Relaxed surfaces of Sc6B8NF (R3m)

Miller indices refer to the conventional cell with roughly a = 3.2 Å, c = 58.0 Å. A slab's termination, or an adsorbate's site, needn't be the most stable one. Unless it was free, the lattice is the bulk crystal's, which may come from another functional.

A (0001) slab (16 B, 2 F, 2 N and 12 Sc atoms), relaxed in r2SCAN with the first 18 atoms held:
32
Lattice="3.1547 0 0 0 5.464 0 0 0 34.5704" pbc="T T F"
Sc 0 1.821 12.585
Sc 1.577 4.553 12.585
B 0 0 14.346
B 1.577 0.911 14.347
B 1.577 2.732 14.346
B 0 3.643 14.347
Sc 0 1.821 16.099
Sc 1.577 4.553 16.099
B 0 0 17.872
B 1.577 0.911 17.874
B 1.577 2.732 17.872
B 0 3.643 17.874
Sc 0 1.821 19.623
Sc 1.577 4.553 19.623
B 0 0 21.41
B 1.577 0.911 21.376
B 1.577 2.732 21.41
B 0 3.643 21.376
F 0 0.103 7.874
Sc 0 1.781 9.134
Sc 1.577 4.582 9.076
B 1.577 0.903 10.799
B 1.577 2.739 10.811
B 0 3.646 10.787
B 0 5.452 10.856
Sc 0 1.827 23.151
Sc 1.577 4.547 23.166
N 1.577 0.919 24.521
N 0 3.628 24.542
Sc 0 0.018 25.666
Sc 1.577 2.73 25.707
F 0 1.76 26.866

A (1 0 -1 10) slab (40 B, 5 F, 5 N and 30 Sc atoms), relaxed in r2SCAN with the first 42 atoms held:
80
Lattice="3.1547 0 0 0 21.6762 0 0 0 29.6047" pbc="T T F"
B 1.577 6.283 11.749
Sc 0 8.231 11.851
N 1.577 9.908 12.078
B 0 20.401 12.238
Sc 1.577 0.698 12.328
B 0 2.692 12.408
Sc 0 11.226 12.472
F 1.577 12.996 12.656
Sc 0 14.945 12.757
B 1.577 16.772 12.914
B 1.577 3.073 13.235
Sc 0 5.045 13.326
B 1.577 7.017 13.416
B 0 17.208 13.716
Sc 1.577 19.186 13.804
B 0 21.168 13.89
B 0 7.431 14.228
Sc 1.577 9.379 14.33
N 0 11.056 14.557
B 1.577 21.549 14.717
Sc 0 1.846 14.807
B 1.577 3.839 14.888
Sc 1.577 12.374 14.951
F 0 14.143 15.135
Sc 1.577 16.093 15.236
B 0 17.92 15.394
B 0 4.221 15.715
Sc 1.577 6.192 15.805
B 0 8.165 15.895
B 1.577 18.356 16.195
Sc 0 20.334 16.283
B 1.577 0.639 16.369
B 1.577 8.579 16.708
Sc 0 10.526 16.809
N 1.577 12.204 17.036
B 0 1.02 17.196
Sc 1.577 2.994 17.286
B 0 4.987 17.367
Sc 0 13.521 17.43
F 1.577 15.291 17.614
Sc 0 17.241 17.715
B 1.577 19.068 17.873
B 0 0.609 7.814
B 1.577 0.784 8.209
Sc 0 2.953 8.306
B 1.577 4.715 8.682
Sc 1.577 15.053 9.168
B 0 5.143 9.317
Sc 1.577 7.101 9.415
N 0 8.689 9.602
B 1.577 1.547 9.936
Sc 1.577 10.054 9.944
Sc 0 21.162 9.912
F 0 11.563 10.261
B 0 15.78 10.565
B 0 1.913 10.739
Sc 1.577 3.889 10.895
B 0 5.888 10.967
B 1.577 16.104 11.289
Sc 0 18.077 11.32
B 1.577 20.031 11.468
B 1.577 5.363 18.141
Sc 0 7.372 18.305
B 1.577 9.346 18.387
B 0 19.469 18.659
Sc 1.577 21.499 18.71
B 0 1.802 18.871
B 0 9.827 19.016
Sc 1.577 11.612 19.324
N 0 13.422 19.59
B 1.577 2.167 19.674
Sc 0 4.236 19.695
F 0 16.366 19.824
Sc 1.577 14.651 20.081
Sc 1.577 18.42 20.186
B 0 20.245 20.31
B 1.577 20.675 20.924
Sc 0 0.78 21.293
B 1.577 2.939 21.396
B 0 3.123 21.794

A (11-23) slab (56 B, 7 F, 7 N and 42 Sc atoms), relaxed in r2SCAN with the first 43 atoms held:
112
Lattice="5.464 0 0 -0.9107 19.7336 0 0 0 25.7838" pbc="T T F"
B 0.911 1.438 10.864
B 4.553 1.379 10.86
Sc 2.732 3.191 11.005
B 0.911 4.945 11.146
B 4.553 4.947 11.146
Sc 2.732 6.693 11.286
B 0.911 8.46 11.428
B 4.553 8.462 11.428
Sc 2.732 10.206 11.568
B 0.911 11.987 11.71
B 4.553 11.953 11.708
Sc 2.732 13.706 11.848
N 4.553 15.128 11.962
Sc 0.911 16.155 12.045
F 2.732 17.679 12.167
Sc 4.553 19.4 12.305
B 1.821 1.253 12.432
B 3.643 1.312 12.437
Sc 0 3.065 12.577
B 1.821 4.821 12.718
B 3.643 4.819 12.718
Sc 0 6.567 12.858
B 1.821 8.336 13
B 3.643 8.334 13
Sc 0 10.08 13.14
B 1.821 11.827 13.28
B 3.643 11.861 13.283
Sc 0 13.58 13.421
N 1.821 15.002 13.535
Sc 3.643 16.029 13.617
F 0 17.553 13.739
Sc 1.821 19.274 13.877
B 4.553 1.127 14.004
B 0.911 1.185 14.009
Sc 2.732 2.938 14.15
B 0.911 4.693 14.29
B 4.553 4.695 14.29
Sc 2.732 6.441 14.43
B 0.911 8.208 14.572
B 4.553 8.21 14.572
Sc 2.732 9.954 14.712
B 0.911 11.735 14.855
B 4.553 11.701 14.852
Sc 2.607 0.372 7.402
B 4.58 1.639 7.817
B 0.81 1.687 7.826
Sc 2.733 3.477 7.754
F 0.578 18.239 8.009
Sc 2.736 6.966 8.056
B 0.81 5.197 8.183
B 4.647 5.204 8.176
Sc 2.765 10.462 8.345
B 0.82 8.685 8.462
B 4.655 8.688 8.463
Sc 2.971 13.893 8.572
Sc 0.782 16.191 8.565
B 0.833 12.229 8.736
B 4.663 12.172 8.726
N 4.5 15.361 8.89
Sc 4.555 19.643 9.135
B 1.812 1.54 9.306
B 3.617 1.551 9.295
Sc -0.009 3.307 9.433
F 2.915 18.097 9.435
B 1.842 5.064 9.561
B 3.619 5.066 9.561
Sc 0.002 6.822 9.758
B 1.849 8.586 9.843
B 3.627 8.585 9.848
Sc 0.016 10.339 10.024
B 1.867 12.077 10.109
B 3.641 12.1 10.148
Sc 0.03 13.846 10.287
N 1.782 15.315 10.256
Sc 3.616 16.307 10.391
Sc 1.844 19.546 10.733
F -0.085 17.86 10.833
Sc 2.731 13.46 15.01
F 2.658 17.467 14.958
N 4.523 14.885 15.13
Sc 0.896 15.921 15.268
Sc 4.525 19.186 15.522
B 1.813 1.005 15.591
B 3.609 1.045 15.598
Sc -0.006 2.821 15.714
B 1.842 4.566 15.871
B 3.619 4.569 15.871
Sc 0.001 6.333 15.957
B 1.849 8.084 16.157
B 3.626 8.085 16.152
Sc 0.014 9.844 16.256
B 1.865 11.568 16.448
B 3.641 11.601 16.417
F -0.352 17.336 16.393
Sc 0.013 13.356 16.558
N 1.792 14.739 16.812
Sc 3.591 15.865 16.872
B 0.804 0.989 17.071
B 4.581 0.987 17.083
B 0.81 4.487 17.255
B 4.646 4.491 17.263
Sc 2.737 2.743 17.417
B 0.819 7.964 17.536
B 4.654 7.968 17.537
Sc 1.768 19.398 17.455
Sc 2.738 6.204 17.664
B 0.837 11.507 17.83
B 4.668 11.455 17.832
Sc 2.76 9.698 17.934
Sc 2.975 13.139 18.229
N 4.507 14.677 18.169
Sc 0.844 15.4 18.574

A (0 1 -1 11) slab (40 B, 5 F, 5 N and 30 Sc atoms), relaxed in r2SCAN with the first 35 atoms held:
80
Lattice="3.1547 0 0 1.5773 22.0743 0 0 0 28.8813" pbc="T T F"
F 1.577 14.903 11.693
B 1.577 8.131 12.332
Sc 3.155 10.111 12.319
B 1.577 0.213 12.388
B 3.155 18.273 12.388
Sc 1.577 20.305 12.401
Sc 1.577 12.714 12.623
B 3.155 3.77 13.178
Sc 1.577 5.743 13.16
B 3.155 7.748 13.159
B 1.577 17.912 13.226
Sc 3.155 16.028 13.288
N 1.577 10.969 13.778
Sc 3.155 1.362 13.995
B 1.577 3.355 13.988
B 3.155 21.462 14.012
F 3.155 13.663 14.128
B 3.155 6.891 14.767
Sc 1.577 8.871 14.754
B 1.577 17.033 14.822
Sc 3.155 19.066 14.835
B 1.577 21.047 14.823
Sc 3.155 11.474 15.057
B 1.577 2.53 15.612
Sc 3.155 4.503 15.595
B 1.577 6.508 15.594
Sc 1.577 14.788 15.723
B 3.155 16.672 15.66
N 3.155 9.73 16.213
Sc 1.577 0.122 16.43
B 3.155 2.116 16.423
B 1.577 20.223 16.446
F 1.577 12.423 16.562
B 1.577 5.651 17.201
Sc 3.155 7.632 17.188
Sc 3.155 12.397 7.452
B 1.577 10.629 7.666
Sc 1.577 8.167 8.256
B 3.155 10.189 8.327
B 3.155 6.321 8.542
N 1.577 13.356 8.794
Sc 3.155 3.838 9.088
B 1.577 5.847 9.133
B 1.577 1.979 9.367
B 3.155 9.323 9.911
Sc 1.577 11.34 9.948
Sc 3.155 21.575 9.901
B 3.155 1.501 9.957
Sc 3.155 14.073 9.961
B 1.577 19.731 10.158
B 1.577 8.965 10.731
Sc 1.577 17.366 10.717
B 1.577 4.96 10.754
Sc 3.155 6.985 10.785
B 3.155 19.238 10.76
N 3.155 12.285 11.315
B 3.155 0.601 11.585
Sc 1.577 2.619 11.617
B 3.155 4.581 11.555
Sc 1.577 17.826 17.215
B 3.155 15.806 17.264
B 3.155 19.844 17.251
Sc 1.577 10.292 17.462
B 3.155 5.165 17.81
B 3.155 1.26 18.072
Sc 1.577 3.289 18.083
B 1.577 15.435 18.097
Sc 3.155 13.564 18.232
F 3.155 11.343 18.624
B 1.577 0.792 18.661
N 1.577 8.736 18.809
B 3.155 18.956 18.857
Sc 1.577 20.977 18.917
B 1.577 18.488 19.457
B 1.577 14.644 19.704
Sc 3.155 16.674 19.774
Sc 3.155 9.328 19.986
B 3.155 14.25 20.41
F 1.577 10.733 20.901
Sc 1.577 12.851 21.238

A (11-29) slab (56 B, 7 F, 7 N and 42 Sc atoms), relaxed in r2SCAN with the first 51 atoms held:
112
Lattice="5.464 0 0 -0.9107 20.2316 0 0 0 27.9408" pbc="T T F"
F 0 17.613 11.647
B 1.821 4.456 11.727
B 3.643 4.455 11.726
B 0.911 11.692 11.845
B 4.553 11.659 11.837
Sc 0 6.159 12.136
Sc 1.821 19.292 12.051
Sc 2.732 13.369 12.248
B 4.553 0.607 12.423
B 0.911 0.664 12.437
B 1.821 7.885 12.551
B 3.643 7.883 12.551
N 4.553 14.756 12.582
Sc 2.732 2.374 12.848
Sc 0.911 15.758 12.823
Sc 0 9.586 12.961
F 2.732 17.244 13.18
B 0.911 4.086 13.26
B 4.553 4.087 13.26
B 1.821 11.29 13.37
B 3.643 11.323 13.378
Sc 4.553 18.923 13.584
Sc 2.732 5.79 13.67
Sc 0 13 13.782
B 1.821 0.238 13.957
B 3.643 0.295 13.97
B 0.911 7.514 14.085
B 4.553 7.516 14.085
N 1.821 14.387 14.116
Sc 0 2.005 14.382
Sc 3.643 15.389 14.356
Sc 2.732 9.217 14.494
F 0 16.875 14.714
B 1.821 3.719 14.794
B 3.643 3.717 14.793
B 4.553 10.921 14.904
B 0.911 10.954 14.912
Sc 1.821 18.554 15.118
Sc 0 5.421 15.203
Sc 2.732 12.631 15.315
B 3.643 20.101 15.49
B 0 20.158 15.504
B 1.821 7.147 15.618
B 3.643 7.145 15.618
N 4.553 14.018 15.649
Sc 2.732 1.636 15.915
Sc 0.911 15.02 15.89
Sc 0 8.848 16.028
F 2.732 16.506 16.248
B 0.911 3.348 16.327
B 4.553 3.35 16.327
Sc 0.021 0.454 7.351
B 1.901 1.675 7.985
B 3.567 1.652 7.972
Sc 0.017 3.492 8.182
B 1.922 5.149 8.836
B 3.545 5.148 8.838
Sc 0.007 6.92 8.99
Sc 1.847 19.923 9.011
B 4.575 1.339 9.399
B 0.905 1.367 9.4
B 1.92 8.569 9.657
B 3.548 8.564 9.655
Sc 2.739 3.08 9.788
Sc 0.017 10.343 9.819
B 0.892 4.812 10.181
B 4.578 4.808 10.179
B 1.918 11.973 10.445
B 3.555 12.024 10.476
F 2.916 18.056 10.51
Sc 4.569 19.561 10.524
Sc 2.735 6.52 10.641
Sc 0.227 13.697 10.612
B 1.824 0.96 10.906
B 3.656 1.005 10.916
B 0.892 8.25 11.008
B 4.579 8.251 11.003
Sc 3.516 16.016 11.044
N 1.799 15.084 11.167
Sc 0.006 2.731 11.311
Sc 2.739 9.957 11.456
B 1.824 10.557 16.415
B 3.642 10.6 16.427
Sc 2.733 5.075 16.696
Sc -0.013 12.278 16.856
B 0.969 19.801 16.944
B 2.651 19.805 16.94
Sc 4.554 18.421 17.005
B 0.892 6.779 17.16
B 4.58 6.779 17.165
N 1.786 13.675 17.205
Sc 2.742 8.506 17.531
Sc 3.621 14.707 17.485
F -0.215 16.233 17.532
Sc 0.013 1.266 17.561
B 1.917 3.046 17.698
B 3.544 3.045 17.691
B 0.903 10.22 17.959
B 4.59 10.186 17.98
Sc 0.008 4.676 18.351
Sc 2.741 11.918 18.364
B 3.548 6.446 18.507
B 1.922 6.451 18.506
N 4.51 13.287 18.822
Sc 0.888 14.346 19.026
Sc 0.021 8.108 19.167
B 1.926 9.858 19.338
B 3.56 9.901 19.335
F 2.7 15.474 19.372
Sc 0.181 11.476 19.979
N 1.752 12.927 20.115
Sc 3.431 13.801 20.565

A (11-26) slab (56 B, 7 F, 7 N and 42 Sc atoms), relaxed in r2SCAN with the first 42 atoms held:
112
Lattice="5.464 0 0 1.8213 19.9218 0 0 0 25.7478" pbc="T T F"
B 1.821 8.257 10.846
B 3.643 8.256 10.846
Sc 4.553 19.342 11.026
Sc 5.464 9.985 11.123
B 0.911 1.049 11.287
B 4.553 0.991 11.278
B 1.821 11.715 11.4
B 3.643 11.749 11.406
Sc 2.732 2.786 11.566
Sc 5.464 13.452 11.679
B 0.911 4.524 11.845
B 4.553 4.526 11.845
N 1.821 14.861 11.905
Sc 2.732 6.255 12.122
Sc 3.643 15.878 12.068
F 5.464 17.387 12.31
B 0.911 8.006 12.403
B 4.553 8.007 12.403
Sc 1.821 19.092 12.584
Sc 2.732 9.735 12.68
B 1.821 0.742 12.836
B 3.643 0.8 12.845
B 4.553 11.465 12.958
B 6.375 11.499 12.963
Sc 5.464 2.536 13.123
Sc 2.732 13.202 13.236
B 1.821 4.276 13.402
B 3.643 4.274 13.402
N 4.553 14.611 13.462
Sc 6.375 15.628 13.625
Sc 5.464 6.005 13.68
F 2.732 17.137 13.868
B 1.821 7.758 13.961
B 3.643 7.756 13.961
Sc 4.553 18.842 14.141
Sc 5.464 9.485 14.238
B 0.911 0.55 14.402
B 4.553 0.492 14.393
B 1.821 11.216 14.515
B 3.643 11.249 14.521
Sc 2.732 2.286 14.681
Sc 5.464 12.952 14.794
Sc 5.468 6.97 7.51
Sc 2.602 0.294 7.756
B 1.93 8.64 7.899
B 3.544 8.632 7.897
Sc 5.499 10.474 7.948
F 3.309 18.285 8.199
B 4.58 1.52 8.264
B 0.801 1.565 8.28
Sc 2.729 3.386 8.345
B 1.935 12.16 8.441
Sc 5.705 13.887 8.428
B 3.565 12.217 8.455
Sc 3.511 16.195 8.599
B 0.846 5.116 8.856
B 4.617 5.119 8.855
N 1.771 15.331 8.855
Sc 2.734 6.662 9.007
B 0.896 8.489 9.291
B 4.581 8.489 9.286
Sc 1.818 19.599 9.432
Sc 2.75 10.212 9.567
F 5.655 18.017 9.62
B 1.809 1.284 9.743
B 3.613 1.293 9.731
B 4.599 11.956 9.813
B 6.375 11.976 9.855
Sc 5.454 3.086 9.988
Sc 2.764 13.711 10.129
N 4.512 15.182 10.215
B 1.817 4.745 10.293
B 3.642 4.745 10.291
Sc 6.348 16.155 10.427
Sc 5.463 6.542 10.618
F 2.655 17.675 10.99
B 0.898 4.027 14.949
B 4.564 4.028 14.947
N 1.791 14.367 15.041
F 5.392 16.959 15.073
Sc 2.734 5.722 15.231
Sc 3.628 15.391 15.259
B 0.894 7.521 15.514
B 4.579 7.521 15.518
Sc 2.746 9.272 15.761
Sc 1.79 18.62 15.775
B 1.814 0.247 15.969
B 3.608 0.284 15.979
B 4.596 10.965 16.092
B 6.374 10.998 16.064
Sc 5.456 2 16.196
Sc 2.745 12.737 16.343
B 1.835 3.729 16.509
B 3.622 3.729 16.511
F 2.38 16.708 16.493
N 4.52 14.096 16.706
Sc 5.467 5.598 16.878
B 1.937 7.31 16.872
B 3.534 7.304 16.87
Sc 6.32 15.209 16.854
B 0.808 0.098 17.442
Sc 5.493 9.006 17.415
B 4.582 0.092 17.452
B 1.936 10.747 17.467
B 3.57 10.803 17.471
Sc 4.504 18.686 17.734
B 0.768 3.563 17.776
B 4.69 3.566 17.779
Sc 2.733 1.861 17.87
Sc 5.704 12.386 17.994
N 1.772 13.926 18.053
Sc 3.571 14.616 18.516

A (1 1 -2 12) slab (56 B, 7 F, 7 N and 42 Sc atoms), relaxed in r2SCAN with the first 50 atoms held:
112
Lattice="5.464 0 0 1.8213 20.6575 0 0 0 27.4233" pbc="T T F"
F 2.732 17.731 11.429
Sc 5.464 2.446 11.495
B 0.911 7.962 11.608
B 4.553 7.963 11.608
Sc 5.464 13.454 11.713
B 1.821 4.124 12.033
B 3.643 4.122 12.033
Sc 4.553 19.376 11.956
Sc 2.732 9.629 12.143
N 1.821 14.813 12.149
B 4.553 0.234 12.442
B 0.911 0.289 12.46
Sc 3.643 15.794 12.464
Sc 5.464 5.791 12.568
B 4.553 11.298 12.678
B 6.375 11.33 12.688
F 5.464 17.25 12.93
Sc 2.732 1.964 12.997
B 1.821 7.481 13.11
B 3.643 7.48 13.11
Sc 2.732 12.973 13.215
B 0.911 3.64 13.535
B 4.553 3.642 13.535
Sc 1.821 18.894 13.458
Sc 5.464 9.147 13.645
N 4.553 14.331 13.651
B 3.643 20.409 13.944
Sc 6.375 15.312 13.966
B 5.464 20.465 13.962
Sc 2.732 5.309 14.07
B 1.821 10.816 14.18
B 3.643 10.849 14.19
F 2.732 16.768 14.432
Sc 5.464 1.482 14.499
B 0.911 6.998 14.612
B 4.553 6.999 14.612
Sc 5.464 12.491 14.717
B 1.821 3.16 15.037
B 3.643 3.158 15.037
Sc 4.553 18.412 14.96
Sc 2.732 8.666 15.147
N 1.821 13.849 15.153
B 6.375 19.928 15.446
Sc 3.643 14.83 15.467
B 2.732 19.983 15.464
Sc 5.464 4.828 15.572
B 4.553 10.334 15.682
B 6.375 10.367 15.692
F 5.464 16.286 15.934
Sc 2.732 1 16.001
Sc 5.485 0.447 7.375
B 1.901 1.619 8.096
B 3.566 1.599 8.083
Sc 5.479 3.419 8.427
Sc 4.579 20.226 8.974
B 1.922 5.016 9.198
B 3.545 5.016 9.201
B 0.904 1.215 9.485
B 4.575 1.188 9.482
Sc 5.468 6.755 9.492
B 4.708 12.165 9.936
B 6.262 12.21 9.933
Sc 2.738 2.887 9.998
Sc 2.972 13.866 10.125
B 1.934 8.341 10.282
B 3.535 8.339 10.278
F 5.648 18.258 10.331
B 0.893 4.591 10.519
B 4.576 4.588 10.517
Sc 5.475 10.048 10.538
Sc 1.835 19.758 10.454
N 4.527 15.245 10.749
Sc 6.25 16.182 10.719
B 1.823 0.697 10.956
B 3.655 0.742 10.97
Sc 2.734 6.243 11.108
B 1.864 11.794 11.156
B 3.634 11.805 11.197
B 1.836 6.522 16.092
B 3.636 6.521 16.089
Sc 2.718 12.008 16.232
B 0.891 2.678 16.552
B 4.576 2.673 16.552
Sc 5.472 8.173 16.593
N 4.517 13.376 16.683
Sc 1.819 18.13 16.827
B 3.7 19.517 16.872
B 5.383 19.523 16.869
Sc 2.735 4.388 17.063
Sc 6.351 14.367 17.051
B 1.831 9.857 17.178
B 3.653 9.894 17.172
F 2.494 15.912 17.191
Sc 5.476 0.503 17.614
B 0.898 6.048 17.607
B 4.58 6.049 17.608
Sc 5.472 11.466 17.726
B 1.921 2.277 17.883
B 3.543 2.275 17.877
Sc 2.745 7.799 18.159
N 1.772 12.841 18.276
B 4.634 9.297 18.545
Sc 5.472 3.877 18.643
B 0.875 9.325 18.565
Sc 3.625 13.843 18.562
B 1.93 5.685 18.952
B 3.55 5.682 18.955
F 5.422 14.958 19.008
Sc 2.912 10.888 19.29
N 4.491 12.341 19.543
Sc 5.476 7.272 19.599
Sc 6.162 13.206 20.047

A (11-26) slab (56 B, 7 F, 7 N and 42 Sc atoms), relaxed in r2SCAN with the first 46 atoms held:
112
Lattice="5.464 0 0 1.8213 19.9218 0 0 0 26.8439" pbc="T T F"
B 1.821 4.775 11.384
B 3.643 4.774 11.383
N 4.553 15.11 11.444
Sc 6.375 16.127 11.607
Sc 5.464 6.505 11.661
F 2.732 17.637 11.849
B 1.821 8.257 11.942
B 3.643 8.256 11.942
Sc 4.553 19.342 12.122
Sc 5.464 9.985 12.219
B 0.911 1.049 12.384
B 4.553 0.991 12.374
B 1.821 11.715 12.497
B 3.643 11.749 12.502
Sc 2.732 2.786 12.662
Sc 5.464 13.452 12.775
B 0.911 4.524 12.941
B 4.553 4.526 12.941
N 1.821 14.861 13.001
Sc 2.732 6.255 13.218
Sc 3.643 15.878 13.164
F 5.464 17.387 13.406
B 0.911 8.006 13.499
B 4.553 8.007 13.499
Sc 1.821 19.092 13.68
Sc 2.732 9.735 13.777
B 1.821 0.742 13.932
B 3.643 0.8 13.941
B 4.553 11.465 14.054
B 6.375 11.499 14.059
Sc 5.464 2.536 14.22
Sc 2.732 13.202 14.333
B 1.821 4.276 14.499
B 3.643 4.274 14.498
N 4.553 14.611 14.559
Sc 6.375 15.628 14.722
Sc 5.464 6.005 14.776
F 2.732 17.137 14.964
B 1.821 7.758 15.057
B 3.643 7.756 15.057
Sc 4.553 18.842 15.237
Sc 5.464 9.485 15.334
B 0.911 0.55 15.498
B 4.553 0.492 15.489
B 1.821 11.216 15.611
B 3.643 11.249 15.617
Sc 5.398 0.573 7.251
B 1.863 1.753 7.829
B 3.537 1.769 7.821
Sc 5.47 3.58 7.9
B 1.916 5.264 8.446
B 3.541 5.257 8.452
Sc 5.471 7.027 8.462
B 1.924 8.719 9.004
B 3.553 8.712 9.002
Sc 5.498 10.489 9.026
Sc 4.55 19.806 9.032
F 3.135 18.162 9.203
B 0.892 1.523 9.28
B 4.548 1.488 9.28
B 1.935 12.17 9.542
Sc 5.719 13.898 9.543
Sc 2.729 3.27 9.556
B 3.57 12.226 9.559
B 0.89 5.016 9.816
B 4.574 5.011 9.814
Sc 3.524 16.187 9.798
N 1.792 15.313 10.019
Sc 2.735 6.754 10.148
B 0.896 8.503 10.377
B 4.582 8.505 10.371
Sc 1.824 19.544 10.534
Sc 2.75 10.238 10.692
F 5.507 17.988 10.654
B 1.813 1.233 10.828
B 3.647 1.281 10.837
B 4.604 11.958 10.912
B 6.376 11.979 10.954
Sc 5.464 3.03 11.098
Sc 2.77 13.695 11.245
Sc 2.735 2.287 15.768
Sc 5.455 12.961 15.903
B 0.89 4.021 16.065
B 4.577 4.016 16.065
N 1.781 14.377 16.15
F 5.285 16.906 16.182
Sc 2.734 5.771 16.289
Sc 3.606 15.431 16.351
B 0.894 7.505 16.621
B 4.581 7.504 16.626
Sc 2.745 9.25 16.862
B 1.883 0.33 16.959
B 3.557 0.321 16.96
B 4.595 10.959 17.191
B 6.369 10.987 17.16
Sc 1.833 18.914 17.161
B 1.917 3.829 17.443
B 3.546 3.825 17.437
Sc 2.737 12.73 17.429
Sc 5.48 2.064 17.456
F 2.244 16.85 17.612
N 4.493 14.158 17.825
Sc 6.338 15.191 17.935
Sc 5.472 5.507 17.979
B 1.923 7.278 17.991
B 3.552 7.272 17.99
Sc 5.493 8.974 18.521
B 1.928 10.726 18.559
B 3.558 10.789 18.553
Sc 5.694 12.365 19.112
N 1.74 13.88 19.136
Sc 3.538 14.46 19.688

A (11-20) slab (56 B, 7 F, 7 N and 42 Sc atoms), relaxed in r2SCAN:
112
Lattice="5.464 0 0 1.8213 19.6704 0 0 0 24.364" pbc="T T F"
Sc 3.523 16.246 7.026
Sc 5.323 0.469 7.178
Sc 5.425 3.621 7.341
Sc 5.7 14.014 7.33
Sc 5.457 7.103 7.375
Sc 5.506 10.598 7.382
B 1.804 1.833 7.54
N 1.78 15.486 7.497
B 3.498 1.857 7.552
B 1.89 5.362 7.635
B 3.517 5.355 7.642
B 1.928 8.847 7.646
B 3.556 8.838 7.647
B 1.961 12.323 7.62
B 3.594 12.369 7.633
F 5.919 18.491 8.012
N 4.544 15.624 8.829
Sc 2.66 0.168 8.935
Sc 6.401 16.627 8.877
B 0.83 1.798 9.016
B 4.494 1.808 9.024
Sc 2.687 3.572 9.042
B 0.862 5.327 9.025
B 4.548 5.327 9.026
B 0.9 8.853 9.034
B 4.585 8.853 9.03
B 4.621 12.354 9.016
B 6.401 12.382 9.044
Sc 2.781 14.127 9.022
Sc 2.723 7.091 9.093
Sc 2.762 10.61 9.08
F 2.692 18.197 9.518
Sc 3.664 16.568 10.537
Sc 5.429 0.189 10.598
B 1.77 1.738 10.607
B 3.592 1.779 10.6
Sc 5.425 3.566 10.595
B 1.797 5.319 10.628
B 3.615 5.318 10.625
Sc 5.455 7.079 10.604
B 1.83 8.852 10.631
B 3.652 8.852 10.631
Sc 5.487 10.614 10.606
B 1.856 12.365 10.625
B 3.676 12.416 10.622
Sc 5.498 14.125 10.589
N 1.816 15.578 10.563
F 5.401 18.137 10.738
Sc 2.692 0.149 12.182
B 4.507 1.746 12.182
B 0.864 1.788 12.182
Sc 2.691 3.548 12.182
B 0.876 5.313 12.182
B 4.538 5.312 12.182
Sc 2.725 7.075 12.182
B 0.908 8.856 12.182
B 4.575 8.858 12.182
Sc 2.754 10.618 12.182
B 4.596 12.379 12.182
B 6.401 12.418 12.182
Sc 2.77 14.135 12.182
N 4.57 15.57 12.182
Sc 6.389 16.589 12.182
F 2.755 18.114 12.182
F 5.401 18.137 13.626
B 1.797 5.319 13.736
B 3.615 5.318 13.739
B 1.83 8.852 13.733
B 3.652 8.852 13.733
B 1.856 12.365 13.739
B 3.676 12.416 13.742
Sc 5.429 0.189 13.766
B 1.77 1.738 13.757
B 3.592 1.779 13.764
Sc 5.425 3.566 13.769
Sc 5.455 7.079 13.76
Sc 5.487 10.614 13.758
Sc 5.498 14.125 13.775
N 1.816 15.578 13.801
Sc 3.664 16.568 13.827
F 2.692 18.197 14.846
B 0.83 1.798 15.348
B 4.494 1.808 15.34
Sc 2.687 3.572 15.322
B 0.862 5.327 15.339
B 4.548 5.327 15.338
Sc 2.723 7.091 15.271
B 0.9 8.853 15.33
B 4.585 8.853 15.334
Sc 2.762 10.61 15.284
B 4.621 12.354 15.348
B 6.401 12.382 15.32
Sc 2.781 14.127 15.342
Sc 2.66 0.168 15.429
N 4.544 15.624 15.535
Sc 6.401 16.627 15.487
F 5.919 18.491 16.352
B 1.89 5.362 16.729
B 3.517 5.355 16.722
B 1.928 8.847 16.718
B 3.556 8.838 16.717
B 1.961 12.323 16.744
B 3.594 12.369 16.731
B 1.804 1.833 16.824
B 3.498 1.857 16.812
N 1.78 15.486 16.867
Sc 5.425 3.621 17.023
Sc 5.457 7.103 16.989
Sc 5.506 10.598 16.982
Sc 5.7 14.014 17.034
Sc 5.323 0.469 17.186
Sc 3.523 16.246 17.338
